Relaxed point defects in SnO2 (Pbcn)

Each is one defect in a periodic cell, named by the atoms that it adds and removes. Nearby atoms may have rearranged, and its site needn't be the most stable one. Unless it was free, the lattice is the bulk crystal's, which may come from another functional.

One interstitial Zn atom (O64Sn32Zn, charge +2), loosely relaxed in r2SCAN:
97
Lattice="9.4636 -5.7442 0 9.4636 5.7442 0 0 -5.7442 10.476" pbc="T T T"
O 5.988 -3.479 0.417
O 10.724 -3.474 0.408
O 1.104 -0.587 0.426
O 5.833 -0.601 0.435
O 10.557 -0.611 0.428
O 15.281 -0.608 0.402
O 6.019 2.259 0.4
O 10.722 2.282 0.374
Sn 9.457 -4.77 1.32
Sn 2.369 -1.925 1.289
Sn 7.087 -1.925 1.316
Sn 11.829 -1.921 1.317
Sn 16.557 -1.921 1.287
Sn 14.191 0.948 1.303
Sn 4.727 0.98 1.303
Sn 9.462 0.978 1.283
O 8.198 -3.462 2.232
O 12.9 -3.484 2.206
O 3.624 -0.601 2.171
O 8.354 -0.587 2.178
O 13.104 -0.608 2.204
O 17.826 -0.611 2.178
O 8.195 2.27 2.198
O 12.931 2.266 2.19
O 5.819 -5.114 3.034
O 10.53 -5.142 3.038
O 1.287 -2.281 3.009
O 15.478 -2.261 3.012
O 5.799 0.622 3.025
O 10.562 0.619 3.007
O 10.729 -2.261 3.054
O 6.037 -2.241 3.064
Sn 9.445 -6.748 3.877
Sn 7.11 -3.833 3.93
Sn 11.809 -3.848 3.913
Sn 4.684 -0.949 3.873
Sn 9.45 -0.908 3.853
Sn 14.225 -0.947 3.898
Sn 7.089 1.912 3.91
Sn 11.856 1.906 3.907
O 8.372 -5.164 4.814
O 13.062 -5.147 4.823
O 3.473 -2.284 4.814
O 12.962 -2.299 4.78
O 17.647 -2.287 4.827
O 8.392 0.606 4.822
O 13.079 0.557 4.846
O 8.193 -2.225 4.895
O 10.555 -6.453 5.608
O 1.305 -3.54 5.637
O 5.968 -3.497 5.621
O 15.454 -3.509 5.635
O 5.785 -0.57 5.578
O 5.805 -6.386 5.657
O 10.755 -3.557 5.718
O 10.545 -0.73 5.681
Sn 7.07 -7.714 6.542
Sn 11.848 -7.714 6.54
Sn 9.461 -5.008 6.542
Sn 14.178 -4.808 6.53
Zn 9.458 -2.235 6.537
Sn 12.08 -1.907 6.527
Sn 9.459 0.976 6.542
Sn 4.74 -4.81 6.552
Sn 6.836 -1.905 6.557
O 13.117 -6.388 7.423
O 8.167 -3.555 7.364
O 3.466 -3.508 7.448
O 17.614 -3.538 7.444
O 8.376 -0.73 7.399
O 8.365 -6.453 7.474
O 3.673 -6.316 7.502
O 12.952 -3.497 7.462
O 15.302 -5.186 8.236
O 10.729 -2.226 8.188
O 5.984 -8.029 8.269
O 10.737 -8.032 8.256
O 10.55 -5.166 8.269
O 1.065 -5.139 8.259
O 5.857 -5.146 8.26
O 5.958 -2.298 8.305
Sn 4.772 -6.694 9.208
Sn 9.474 -6.748 9.205
Sn 14.158 -6.688 9.186
Sn 2.366 -3.834 9.172
Sn 7.112 -3.847 9.17
Sn 11.811 -3.832 9.153
Sn 16.526 -3.839 9.175
Sn 9.472 -0.91 9.228
O 8.389 -5.142 10.043
O 8.192 -2.261 10.027
O 12.885 -2.241 10.019
O 8.169 -8.026 10.074
O 12.906 -8.005 10.069
O 3.657 -5.123 10.058
O 13.097 -5.114 10.051
O 17.82 -5.127 10.073
